Relaxed structures from a DFT study of these cases:
- W on In's site with added H near the interface of amorphous Al2O3 on bixbyite In2O3(001)
- W on In's site near the interface of amorphous Al2O3 on bixbyite In2O3(001)

They can include metastable forms and reference structures, such as a clean host or a free molecule. Learned potentials proposed many of the starting structures, and made any amorphous part.

A periodic cell (Al44HIn47O138W, charge +3, net moment 1 μB), relaxed in HSE06:
231
Lattice="10.1571 0 0 0 10.1571 0 0 0 26.5713" pbc="T T T"
O 9.61 3.238 0.007
O 6.461 4.001 0.181
O 1.974 4.529 0.295
O 3.883 9.504 0.369
In 2.699 7.797 0.942
In 7.887 2.702 1.114
In 0.09 4.977 1.071
In 7.615 7.769 1.134
In 0.226 9.85 1.066
In 5.309 0.59 1.24
In 2.722 2.799 1.238
In 5.361 5.44 1.263
O 9.325 1.249 2.114
O 6.323 9.106 2.136
O 1.193 6.435 2.162
O 4.202 4.062 2.266
O 4.01 6.805 2.334
O 1.717 9.178 2.423
O 8.758 4.139 2.499
O 6.802 6.356 2.535
O 9.075 8.671 2.486
O 3.676 1.355 2.56
O 6.509 1.743 2.641
O 1.397 3.624 2.704
In 7.83 0.133 3.304
In 2.652 5.253 3.299
In 0.479 7.768 3.632
In 5.524 7.774 3.639
In 9.985 2.683 3.662
In 4.919 2.686 3.752
In 2.664 0.172 3.967
In 7.8 5.232 4.046
O 6.438 3.695 4.84
O 9.119 6.807 4.836
O 4.019 8.742 4.753
O 8.742 1.281 4.875
O 1.346 1.718 4.859
O 1.736 6.348 4.9
O 6.796 9.205 4.862
O 3.649 4.149 4.951
O 6.328 6.447 5.245
O 1.26 9.117 5.205
O 4.094 1.353 5.294
O 9.209 4.037 5.294
In 0.146 0.499 6.174
In 2.686 2.71 6.221
In 7.761 2.691 6.193
In 5.218 4.912 6.212
In 0.165 5.587 6.206
In 2.687 7.797 6.165
In 7.754 7.786 6.176
In 5.231 9.973 6.168
O 6.321 1.363 7.193
O 4.114 6.458 7.2
O 9.182 9.141 7.156
O 1.255 4.059 7.321
O 3.656 9.211 7.545
O 1.696 1.288 7.6
O 6.775 4.11 7.578
O 8.756 6.397 7.628
O 1.351 6.841 7.63
O 6.425 8.745 7.625
O 9.072 1.727 7.655
O 3.992 3.685 7.733
In 7.739 0.153 8.356
In 2.686 5.3 8.367
In 0.445 2.654 8.724
In 4.879 7.81 8.713
In 9.989 7.845 8.68
In 5.552 2.683 8.751
In 2.7 0.18 9.074
In 7.743 5.237 9.052
O 6.78 1.234 9.939
O 3.611 6.38 9.95
O 6.413 6.816 9.88
O 1.337 8.786 9.88
O 8.748 9.179 9.904
O 4.004 1.747 9.978
O 9.184 3.682 9.959
O 1.517 4.399 10.136
O 6.402 4.045 10.335
O 4.108 9.156 10.306
O 1.244 1.426 10.367
O 9.226 6.282 10.437
In 7.786 2.625 11.22
In 5.151 5.553 11.207
In 7.701 7.88 11.227
In 5.195 0.51 11.34
W 0.167 4.92 11.283
In 2.718 7.844 11.28
In 0.148 9.983 11.306
In 2.674 2.616 11.43
H 7.585 5.458 11.98
O 4.067 4.036 12.2
O 1.189 6.316 12.234
O 6.259 9.066 12.278
O 9.174 1.41 12.378
O 6.986 6.076 12.436
O 8.926 4.356 12.489
O 6.426 1.798 12.63
O 9.091 8.761 12.604
O 1.704 9.136 12.638
O 1.28 3.703 12.674
O 4.095 6.854 12.677
O 3.6 1.299 12.889
In 7.676 0.105 13.453
In 2.719 5.318 13.459
In 4.911 2.728 13.886
In 10.015 2.701 13.916
In 0.422 7.743 13.86
In 5.384 7.82 14.076
In 2.485 0.086 14.332
In 7.914 5.325 14.309
O 3.809 4.287 14.856
O 8.866 7.047 14.852
O 6.941 8.961 14.895
O 1.89 6.552 15.017
O 1.044 1.518 15.105
O 6.715 3.571 15.066
O 4.077 9.072 15.065
O 8.64 1.134 15.181
O 5.755 1.246 15.205
O 6.07 6.103 15.165
O 9.354 4.144 15.268
O 0.943 9.13 15.322
Al 7.212 1.986 15.799
Al 7.988 8.114 15.983
Al 4.73 0.168 16.142
Al 10.07 0.224 16.117
O 3.308 1.197 16.247
Al 6.038 4.734 16.273
O 1.576 3.867 16.361
Al 3.15 4.665 16.448
Al 1.874 2.081 16.748
Al 0.016 4.711 16.727
Al 1.663 7.136 16.708
O 9.106 9.079 16.962
O 4.697 3.977 17.152
O 0.083 6.423 17.159
O 7.03 7.547 17.322
O 7.49 4.854 17.364
O 7.284 2.039 17.546
O 2.883 6.035 17.535
O 0.612 1.079 17.554
O 5.572 9.879 17.585
O 1.467 8.422 17.954
O 9.754 3.873 18.292
O 2.458 2.828 18.419
Al 7.99 3.421 18.436
Al 7.616 6.304 18.401
Al 9.865 8.17 18.387
Al 4.197 3.144 18.639
Al 5.855 8.26 18.581
Al 6.512 0.782 18.735
O 4.129 7.934 18.9
Al 0.769 0.715 19.308
Al 2.608 8.7 19.299
O 5.005 1.75 19.387
Al 1.094 3.6 19.363
Al 3.341 6.19 19.415
O 6.226 6.573 19.383
O 8.919 6.962 19.432
O 6.843 9.374 19.582
O 9.77 9.539 19.618
O 2.472 0.25 19.722
O 6.917 3.898 19.708
O 4.286 4.551 19.664
O 7.716 1.439 20.014
O 0.327 2.208 20.184
O 1.867 4.939 20.168
O 2.122 7.342 20.28
Al 5.97 5.326 20.612
Al 8.25 9.837 20.671
Al 3.963 0.992 20.808
Al 6.53 2.566 20.941
O 4.308 6.274 21.196
Al 8.595 6.795 21.263
Al 3.748 4.235 21.445
O 3.13 2.481 21.496
Al 9.319 2.28 21.611
Al 1.686 6.18 21.631
O 5.571 1.233 21.748
O 7.342 5.682 21.724
O 5.49 3.953 21.796
O 7.919 8.381 21.799
O 3.759 9.512 21.777
O 9.205 0.545 22.013
O 10.082 6.129 21.998
O 7.803 2.962 22.103
Al 4.016 7.726 22.201
O 0.188 3.411 22.516
O 2.507 4.685 22.633
Al 1.863 2.876 22.827
O 2.427 7.362 22.855
O 1.521 0.994 22.951
Al 6.982 4.246 23.103
Al 2.96 0.01 23.216
Al 0.036 0.092 23.412
Al 10.002 4.979 23.41
Al 6.968 8.318 23.35
Al 5.757 1.203 23.498
O 5.251 7.744 23.484
O 0.147 8.591 23.967
O 6.929 10.041 23.989
O 4.131 0.942 24.132
O 6.196 2.748 24.176
O 8.472 4.704 24.17
O 6.161 5.404 24.181
O 7.982 7.417 24.447
Al 1.789 7.716 24.539
O 1.686 3.187 24.606
O 0.903 5.894 24.565
O 2.527 9.364 24.667
O 9.519 1.077 24.784
Al 4.863 6.369 24.9
Al 2.353 4.897 25.192
Al 7.531 5.843 25.246
O 4.133 4.607 25.304
Al 7.956 0.37 25.382
Al 9.485 7.807 25.407
O 3.167 6.829 25.466
Al 0.494 2.279 25.577
Al 5.288 3.286 25.584
Al 3.246 0.494 25.759
O 6.056 6.736 26.303
O 0.908 8.098 26.346
O 8.646 9.173 26.328
O 4.237 2.025 26.446
O 1.61 1.196 26.54
O 6.974 1.175 26.537
O 8.819 6.365 26.548

A periodic cell (Al44HIn47O138W, charge +3, net moment 1 μB), relaxed in HSE06:
231
Lattice="10.1571 0 0 0 10.1571 0 0 0 26.5713" pbc="T T T"
O 9.608 3.228 0.006
O 6.458 3.989 0.186
O 1.968 4.52 0.299
O 3.877 9.498 0.373
In 2.695 7.791 0.937
In 7.886 2.695 1.115
In 0.081 4.974 1.061
In 7.608 7.764 1.124
In 0.222 9.847 1.061
In 5.304 0.585 1.24
In 2.714 2.788 1.236
In 5.353 5.431 1.254
O 9.327 1.246 2.12
O 6.32 9.101 2.13
O 1.185 6.426 2.161
O 4.194 4.056 2.261
O 4.002 6.797 2.327
O 1.709 9.176 2.429
O 8.758 4.136 2.499
O 6.795 6.35 2.526
O 9.069 8.668 2.476
O 3.666 1.348 2.567
O 6.502 1.737 2.643
O 1.4 3.604 2.718
In 7.829 0.13 3.297
In 2.644 5.247 3.291
In 0.473 7.771 3.623
In 5.517 7.769 3.626
In 4.908 2.685 3.748
In 9.978 2.684 3.674
In 2.652 0.172 3.977
In 7.794 5.234 4.039
O 4.014 8.742 4.737
O 6.427 3.696 4.829
O 9.11 6.819 4.824
O 8.734 1.28 4.877
O 1.333 1.72 4.91
O 3.644 4.152 4.946
O 1.726 6.351 4.892
O 6.798 9.204 4.852
O 6.321 6.452 5.237
O 1.249 9.123 5.219
O 4.079 1.355 5.304
O 9.197 4.042 5.297
In 2.685 7.784 6.15
In 5.244 9.973 6.145
In 0.123 0.497 6.194
In 2.686 2.724 6.229
In 7.738 2.692 6.187
In 5.212 4.918 6.203
In 0.149 5.612 6.197
In 7.747 7.79 6.175
O 6.305 1.364 7.195
O 4.104 6.451 7.195
O 9.162 9.153 7.183
O 1.261 4.097 7.283
O 3.678 9.19 7.496
O 6.76 4.12 7.564
O 8.742 6.396 7.604
O 1.344 6.866 7.648
O 6.42 8.75 7.618
O 1.666 1.325 7.707
O 9.049 1.736 7.653
O 3.969 3.689 7.738
In 7.712 0.156 8.391
In 2.679 5.32 8.398
In 5.529 2.705 8.745
In 0.388 2.765 8.658
In 4.899 7.783 8.708
In 9.959 7.841 8.697
In 2.765 0.128 8.996
In 7.715 5.259 9.052
O 6.723 1.276 9.935
O 9.139 3.715 9.941
O 6.429 6.82 9.863
O 1.334 8.893 9.857
O 8.706 9.153 9.942
O 3.887 1.743 9.967
O 3.63 6.396 9.96
O 1.49 4.399 10.125
O 6.346 4.064 10.309
O 4.117 9.162 10.273
O 9.264 6.332 10.378
O 0.971 1.631 10.561
H 0.307 2.03 11.162
In 7.716 2.698 11.233
In 5.159 0.542 11.35
W 0.12 4.96 11.294
In 5.224 5.617 11.296
In 7.664 7.818 11.318
In 2.718 7.862 11.271
In 0.08 9.869 11.343
In 2.731 2.728 11.443
O 4.108 4.085 12.233
O 1.145 6.332 12.239
O 6.255 9.164 12.249
O 9.182 1.468 12.336
O 8.907 4.399 12.453
O 6.411 1.85 12.637
O 6.768 6.364 12.612
O 1.678 9.14 12.615
O 1.271 3.715 12.663
O 3.988 6.887 12.683
O 9.053 8.762 12.671
O 3.594 1.33 12.86
In 7.626 0.141 13.473
In 2.7 5.348 13.479
In 4.902 2.743 13.923
In 10.011 2.73 13.948
In 0.4 7.73 13.904
In 5.465 7.747 13.991
In 7.825 5.376 14.179
In 2.505 0.071 14.313
O 3.745 4.253 14.859
O 8.855 7.017 14.874
O 6.942 8.96 14.9
O 1.861 6.548 15.043
O 4.126 9.059 14.97
O 1.056 1.526 15.088
O 6.701 3.578 15.067
O 5.783 1.233 15.185
O 8.649 1.162 15.166
O 9.305 4.197 15.222
O 6.042 6.104 15.251
O 0.947 9.156 15.296
Al 7.216 2.004 15.795
Al 7.984 8.104 15.981
Al 4.76 0.121 16.092
Al 10.074 0.227 16.102
O 3.326 1.167 16.211
Al 6.075 4.731 16.31
O 1.542 3.862 16.361
Al 3.142 4.63 16.467
Al 1.889 2.066 16.721
Al 10.125 4.709 16.705
Al 1.663 7.09 16.743
O 9.116 9.08 16.945
O 4.71 3.957 17.148
O 0.069 6.413 17.185
O 7.062 7.549 17.348
O 7.518 4.836 17.396
O 0.628 1.07 17.541
O 7.281 2.032 17.542
O 2.882 6 17.556
O 5.573 9.86 17.568
O 1.471 8.405 17.951
O 9.755 3.853 18.284
O 2.478 2.823 18.392
Al 7.635 6.295 18.415
Al 9.861 8.161 18.374
Al 7.998 3.395 18.459
Al 4.215 3.13 18.634
Al 5.861 8.246 18.576
Al 6.508 0.768 18.72
O 4.134 7.916 18.898
Al 0.775 0.705 19.294
Al 1.103 3.59 19.337
Al 2.613 8.684 19.294
O 5.008 1.731 19.386
Al 3.352 6.173 19.42
O 6.234 6.557 19.387
O 8.929 6.96 19.448
O 6.835 9.371 19.584
O 9.769 9.534 19.605
O 2.477 0.235 19.717
O 6.913 3.88 19.718
O 4.295 4.532 19.667
O 7.724 1.436 20
O 0.34 2.198 20.174
O 1.873 4.919 20.168
O 2.13 7.327 20.281
Al 5.975 5.31 20.614
Al 8.252 9.827 20.66
Al 3.966 0.976 20.803
Al 6.533 2.549 20.942
O 4.312 6.258 21.197
Al 8.599 6.787 21.268
Al 3.752 4.217 21.445
O 3.135 2.463 21.499
Al 9.325 2.27 21.599
Al 1.688 6.162 21.626
O 5.575 1.217 21.747
O 7.346 5.67 21.729
O 5.493 3.939 21.804
O 7.92 8.374 21.798
O 3.759 9.499 21.777
O 9.209 0.535 22.004
O 10.086 6.117 22.001
O 7.807 2.945 22.104
Al 4.015 7.713 22.196
O 0.19 3.398 22.515
O 2.511 4.67 22.634
Al 1.865 2.864 22.825
O 2.429 7.345 22.854
O 1.521 0.983 22.955
Al 6.985 4.233 23.101
Al 2.961 0 23.214
Al 6.966 8.309 23.345
Al 0.034 0.083 23.406
Al 10.005 4.965 23.409
Al 5.756 1.192 23.496
O 5.25 7.731 23.483
O 0.149 8.582 23.965
O 6.925 10.03 23.99
O 4.13 0.933 24.132
O 6.198 2.734 24.18
O 8.475 4.693 24.17
O 6.161 5.388 24.183
O 7.982 7.409 24.443
Al 1.79 7.704 24.533
O 1.685 3.178 24.607
O 0.902 5.884 24.568
O 2.53 9.351 24.665
O 9.516 1.068 24.78
Al 4.863 6.361 24.895
Al 2.352 4.887 25.194
Al 7.533 5.835 25.239
O 4.132 4.598 25.312
Al 7.952 0.363 25.379
Al 9.485 7.8 25.403
O 3.166 6.819 25.466
Al 0.49 2.27 25.572
Al 5.288 3.276 25.584
Al 3.244 0.484 25.756
O 6.055 6.729 26.299
O 0.905 8.092 26.347
O 8.644 9.166 26.323
O 4.234 2.015 26.448
O 1.605 1.187 26.538
O 6.976 1.163 26.542
O 8.817 6.358 26.545

A periodic cell (Al44HIn47O138W, charge +2), relaxed in HSE06:
231
Lattice="10.1571 0 0 0 10.1571 0 0 0 26.5713" pbc="T T T"
O 9.593 3.233 0.007
O 6.444 3.996 0.185
O 1.956 4.521 0.282
O 3.87 9.503 0.368
In 2.686 7.795 0.943
In 7.872 2.699 1.118
In 0.079 4.973 1.071
In 7.603 7.768 1.134
In 0.212 9.848 1.067
In 5.294 0.589 1.242
In 2.708 2.8 1.236
In 5.348 5.441 1.264
O 9.313 1.248 2.115
O 6.311 9.106 2.135
O 1.183 6.435 2.159
O 4.186 4.062 2.261
O 3.999 6.805 2.336
O 1.706 9.178 2.423
O 8.745 4.139 2.499
O 6.79 6.355 2.532
O 9.064 8.671 2.483
O 3.661 1.356 2.559
O 6.495 1.741 2.639
O 1.381 3.628 2.7
In 7.819 0.134 3.309
In 2.639 5.254 3.304
In 0.47 7.769 3.636
In 5.514 7.776 3.646
In 9.972 2.686 3.671
In 4.905 2.689 3.754
In 2.652 0.174 3.976
In 7.79 5.235 4.051
O 6.428 3.696 4.828
O 9.108 6.811 4.828
O 4.007 8.746 4.753
O 8.731 1.285 4.874
O 1.335 1.721 4.862
O 3.637 4.15 4.941
O 1.723 6.354 4.901
O 6.787 9.209 4.859
O 6.319 6.453 5.24
O 1.246 9.121 5.206
O 4.082 1.356 5.293
O 9.2 4.041 5.296
In 0.134 0.501 6.188
In 2.675 2.717 6.229
In 7.747 2.695 6.204
In 5.204 4.918 6.212
In 0.152 5.595 6.219
In 2.675 7.801 6.179
In 7.749 7.796 6.182
In 5.222 9.979 6.179
O 6.315 1.366 7.195
O 4.102 6.464 7.194
O 9.176 9.143 7.175
O 1.252 4.07 7.321
O 3.643 9.216 7.541
O 1.685 1.297 7.599
O 6.756 4.128 7.551
O 8.741 6.411 7.605
O 1.341 6.845 7.641
O 6.41 8.755 7.619
O 9.067 1.722 7.653
O 3.98 3.692 7.721
In 7.732 0.146 8.385
In 2.685 5.306 8.396
In 0.43 2.675 8.723
In 4.878 7.808 8.724
In 9.967 7.822 8.714
In 5.546 2.705 8.754
In 7.714 5.266 9.041
In 2.691 0.187 9.076
O 9.097 3.768 9.821
O 6.793 1.27 9.933
O 6.434 6.829 9.856
O 1.324 8.79 9.892
O 8.723 9.137 9.932
O 3.994 1.753 9.954
O 3.638 6.387 9.951
O 1.531 4.413 10.152
O 6.368 4.055 10.305
O 4.098 9.168 10.294
O 1.24 1.428 10.36
O 9.282 6.235 10.426
In 7.763 2.695 11.228
In 5.197 0.539 11.322
H 0.122 3.176 11.305
W 0.122 4.824 11.311
In 5.234 5.589 11.274
In 2.716 7.847 11.26
In 7.696 7.806 11.312
In 0.114 9.996 11.304
In 2.68 2.636 11.427
O 4.094 4.035 12.151
O 6.277 9.152 12.239
O 1.085 6.244 12.324
O 9.161 1.433 12.376
O 8.865 4.34 12.486
O 6.418 1.847 12.618
O 6.779 6.354 12.603
O 9.09 8.794 12.627
O 1.674 9.104 12.649
O 3.99 6.874 12.664
O 1.343 3.728 12.784
O 3.607 1.281 12.857
In 2.752 5.287 13.419
In 7.644 0.147 13.461
In 0.373 7.728 13.809
In 4.916 2.708 13.892
In 10.036 2.676 13.971
In 5.502 7.732 13.954
In 7.841 5.337 14.177
In 2.562 0.002 14.306
O 3.812 4.213 14.807
O 8.894 6.994 14.843
O 6.987 8.935 14.874
O 4.18 9.029 14.982
O 1.077 1.37 15.064
O 6.722 3.565 15.073
O 8.687 1.136 15.186
O 5.826 1.213 15.176
O 9.341 4.174 15.234
O 6.08 6.113 15.239
O 2.143 6.283 15.231
O 1.088 8.9 15.409
Al 7.253 1.996 15.797
Al 8.004 8.073 15.967
Al 0.001 0.146 16.107
Al 4.797 0.117 16.089
O 3.355 1.143 16.214
Al 6.035 4.724 16.281
Al 3.051 4.875 16.296
O 1.576 3.826 16.355
Al 1.941 2.066 16.739
Al 0.028 4.729 16.692
Al 1.663 7.22 16.707
O 9.142 9.054 16.924
O 4.63 4.067 17.115
O 0.086 6.453 17.149
O 7.483 4.852 17.383
O 7.069 7.572 17.352
O 0.661 1.049 17.526
O 7.29 2.05 17.549
O 2.828 6.063 17.636
O 5.59 9.877 17.575
O 1.454 8.452 18.016
O 9.763 3.892 18.277
O 2.456 2.785 18.436
Al 7.999 3.438 18.434
Al 7.61 6.298 18.409
Al 9.856 8.15 18.386
Al 4.18 3.192 18.58
Al 5.86 8.271 18.587
Al 6.501 0.8 18.728
O 4.137 7.963 18.94
Al 0.768 0.707 19.285
Al 1.099 3.591 19.343
Al 2.608 8.7 19.342
O 5.001 1.791 19.369
Al 3.337 6.192 19.41
O 6.225 6.583 19.396
O 8.918 6.949 19.446
O 6.822 9.396 19.598
O 9.743 9.546 19.604
O 2.465 0.253 19.749
O 6.933 3.911 19.72
O 4.291 4.557 19.664
O 7.713 1.45 20.021
O 0.309 2.2 20.16
O 1.876 4.896 20.218
O 2.122 7.327 20.308
Al 5.953 5.324 20.61
Al 8.239 9.84 20.665
Al 3.945 1.01 20.786
Al 6.51 2.574 20.929
O 4.3 6.265 21.21
Al 8.583 6.789 21.265
Al 3.718 4.237 21.432
O 3.113 2.479 21.507
Al 9.292 2.276 21.581
Al 1.679 6.166 21.645
O 5.551 1.235 21.736
O 7.324 5.683 21.737
O 5.47 3.951 21.796
O 7.911 8.379 21.798
O 3.75 9.507 21.779
O 9.192 0.544 22.011
O 10.07 6.123 22.004
O 7.782 2.954 22.107
Al 4.002 7.723 22.198
O 0.169 3.401 22.504
O 2.503 4.679 22.668
Al 1.844 2.869 22.822
O 2.419 7.354 22.869
O 1.508 0.988 22.955
Al 6.962 4.245 23.096
Al 2.95 0.009 23.211
Al 6.954 8.314 23.343
Al 0.021 0.093 23.407
Al 9.986 4.967 23.407
Al 5.742 1.204 23.484
O 5.238 7.74 23.487
O 0.134 8.591 23.968
O 6.912 10.039 23.984
O 4.121 0.939 24.131
O 6.18 2.743 24.177
O 8.457 4.699 24.17
O 6.146 5.396 24.188
O 7.968 7.415 24.445
Al 1.778 7.716 24.542
O 1.66 3.177 24.604
O 0.882 5.89 24.567
O 2.516 9.364 24.666
O 9.502 1.072 24.785
Al 4.848 6.368 24.898
Al 2.335 4.885 25.173
Al 7.519 5.84 25.243
O 4.116 4.605 25.307
Al 7.937 0.366 25.378
Al 9.472 7.804 25.404
O 3.154 6.831 25.472
Al 0.475 2.272 25.578
Al 5.273 3.286 25.581
Al 3.234 0.492 25.756
O 6.042 6.734 26.303
O 0.894 8.097 26.346
O 8.63 9.169 26.325
O 4.221 2.024 26.444
O 1.594 1.192 26.54
O 6.961 1.169 26.538
O 8.805 6.363 26.547

A periodic cell (Al44HIn47O138W, charge +2, net moment 2 μB), relaxed in HSE06:
231
Lattice="10.1571 0 0 0 10.1571 0 0 0 26.5713" pbc="T T T"
O 9.596 3.239 0.006
O 6.452 4.003 0.181
O 1.959 4.524 0.281
O 3.875 9.505 0.368
In 2.69 7.797 0.946
In 7.877 2.703 1.119
In 0.084 4.976 1.074
In 7.609 7.772 1.139
In 0.218 9.852 1.07
In 5.3 0.59 1.245
In 2.715 2.803 1.238
In 5.354 5.444 1.264
O 9.318 1.251 2.114
O 6.317 9.108 2.139
O 1.191 6.439 2.157
O 4.195 4.062 2.259
O 4.006 6.807 2.335
O 1.713 9.181 2.424
O 8.75 4.142 2.496
O 6.796 6.356 2.534
O 9.072 8.674 2.485
O 3.669 1.357 2.56
O 6.503 1.743 2.641
O 1.387 3.632 2.699
In 7.827 0.135 3.315
In 2.65 5.255 3.304
In 0.478 7.771 3.639
In 9.982 2.684 3.67
In 5.522 7.774 3.651
In 4.915 2.69 3.757
In 2.664 0.169 3.978
In 7.794 5.234 4.052
O 6.438 3.694 4.839
O 9.114 6.811 4.828
O 4.015 8.739 4.76
O 8.745 1.28 4.879
O 1.347 1.715 4.852
O 3.652 4.148 4.938
O 1.733 6.356 4.892
O 6.795 9.203 4.862
O 6.325 6.448 5.247
O 1.258 9.118 5.211
O 4.097 1.349 5.292
O 9.207 4.04 5.28
In 0.153 0.505 6.197
In 2.687 2.711 6.222
In 7.77 2.697 6.205
In 5.215 4.91 6.225
In 0.164 5.589 6.207
In 2.682 7.788 6.184
In 7.756 7.788 6.189
In 5.231 9.973 6.181
O 6.334 1.363 7.189
O 4.1 6.446 7.206
O 9.187 9.137 7.169
O 1.262 4.058 7.268
O 3.65 9.207 7.545
O 1.707 1.291 7.596
O 6.785 4.115 7.569
O 8.75 6.389 7.606
O 1.346 6.827 7.64
O 6.42 8.752 7.627
O 9.095 1.741 7.661
O 4.004 3.679 7.719
In 7.752 0.164 8.367
In 2.668 5.265 8.404
In 0.479 2.686 8.747
In 4.87 7.804 8.716
In 9.979 7.814 8.712
In 5.564 2.684 8.756
In 2.689 0.168 9.083
In 7.761 5.235 9.058
O 6.795 1.248 9.945
O 4.017 1.726 9.947
O 9.176 3.701 9.949
O 3.608 6.383 9.949
O 6.413 6.818 9.858
O 1.334 8.764 9.894
O 8.743 9.189 9.907
O 1.602 4.229 10.097
O 6.397 4.048 10.311
O 4.1 9.144 10.312
O 1.252 1.379 10.355
O 9.238 6.336 10.414
In 5.166 5.558 11.188
In 7.71 7.865 11.217
In 5.197 0.507 11.328
In 7.793 2.655 11.251
W 0.153 4.894 11.277
In 2.708 7.829 11.292
In 0.139 9.991 11.298
In 2.675 2.647 11.364
H 7.59 5.436 11.994
O 4.104 4.023 12.152
O 1.222 6.368 12.31
O 6.268 9.061 12.267
O 9.178 1.382 12.382
O 6.998 6.084 12.421
O 8.845 4.248 12.523
O 6.426 1.784 12.629
O 9.089 8.765 12.603
O 1.286 3.686 12.67
O 4.115 6.852 12.667
O 1.696 9.15 12.659
O 3.611 1.288 12.854
In 7.672 0.11 13.45
In 2.749 5.267 13.387
In 0.401 7.741 13.791
In 4.917 2.702 13.873
In 10.032 2.685 13.915
In 5.415 7.8 14.051
In 2.536 0.062 14.309
In 7.943 5.267 14.292
O 3.815 4.221 14.796
O 8.909 7.003 14.837
O 6.977 8.925 14.876
O 1.055 1.406 15.078
O 6.731 3.554 15.079
O 6.106 6.096 15.146
O 4.118 9.062 15.058
O 8.669 1.104 15.188
O 5.796 1.223 15.201
O 2.174 6.3 15.222
O 9.383 4.119 15.304
O 1.073 8.921 15.407
Al 7.247 1.974 15.801
Al 8.011 8.074 15.968
Al 4.755 0.165 16.137
Al 10.139 0.162 16.11
O 3.33 1.188 16.241
Al 6.019 4.731 16.253
Al 3.058 4.902 16.286
O 1.6 3.853 16.38
Al 0.061 4.734 16.735
Al 1.672 7.245 16.696
Al 1.914 2.094 16.758
O 9.134 9.055 16.935
O 4.625 4.091 17.109
O 0.1 6.464 17.146
O 7.039 7.565 17.328
O 7.471 4.867 17.36
O 0.638 1.067 17.534
O 7.297 2.053 17.552
O 2.84 6.091 17.631
O 5.581 9.894 17.591
O 1.457 8.471 18.012
O 9.763 3.912 18.305
Al 7.995 3.454 18.424
Al 7.596 6.307 18.403
Al 9.863 8.159 18.391
O 2.446 2.795 18.457
Al 4.172 3.209 18.577
Al 5.855 8.284 18.59
Al 6.505 0.811 18.739
O 4.135 7.982 18.948
Al 0.764 0.717 19.291
Al 2.603 8.714 19.347
O 5 1.81 19.367
Al 1.098 3.598 19.374
Al 3.34 6.212 19.41
O 6.219 6.597 19.394
O 8.909 6.956 19.435
O 6.835 9.4 19.591
O 9.747 9.55 19.612
O 2.462 0.267 19.75
O 6.932 3.926 19.71
O 4.29 4.574 19.658
O 7.708 1.456 20.029
O 0.304 2.205 20.173
O 1.883 4.906 20.232
O 2.111 7.337 20.303
Al 5.949 5.336 20.609
Al 8.241 9.848 20.67
Al 3.942 1.025 20.787
Al 6.506 2.588 20.927
O 4.296 6.28 21.209
Al 8.581 6.797 21.262
Al 3.711 4.252 21.428
O 3.108 2.494 21.505
Al 9.29 2.285 21.592
O 5.547 1.248 21.734
O 7.321 5.693 21.732
Al 1.679 6.18 21.65
O 5.466 3.963 21.789
O 7.911 8.386 21.798
O 3.748 9.518 21.777
O 9.19 0.552 22.018
O 10.068 6.133 22.001
O 7.779 2.969 22.104
Al 4.004 7.736 22.202
O 0.17 3.412 22.508
O 2.506 4.691 22.676
Al 1.845 2.879 22.827
O 2.418 7.368 22.868
O 1.508 0.997 22.954
Al 6.96 4.256 23.096
Al 2.951 0.018 23.212
Al 6.956 8.322 23.346
Al 0.023 0.1 23.412
Al 9.984 4.978 23.408
Al 5.743 1.213 23.483
O 5.239 7.752 23.488
O 0.135 8.598 23.968
O 6.915 10.049 23.983
O 4.123 0.946 24.13
O 6.179 2.754 24.173
O 8.455 4.708 24.169
O 6.146 5.41 24.183
O 7.969 7.423 24.446
Al 1.778 7.725 24.546
O 1.665 3.182 24.606
O 0.883 5.897 24.566
O 2.517 9.373 24.666
O 9.505 1.079 24.788
Al 4.849 6.374 24.902
Al 2.339 4.891 25.173
Al 7.518 5.848 25.245
O 4.121 4.611 25.311
Al 7.94 0.372 25.38
Al 9.473 7.81 25.406
O 3.155 6.836 25.469
Al 0.481 2.278 25.582
Al 5.276 3.29 25.584
Al 3.239 0.497 25.758
O 6.045 6.74 26.303
O 0.897 8.103 26.345
O 8.632 9.176 26.327
O 4.226 2.027 26.445
O 1.599 1.197 26.542
O 6.961 1.177 26.537
O 8.808 6.369 26.547
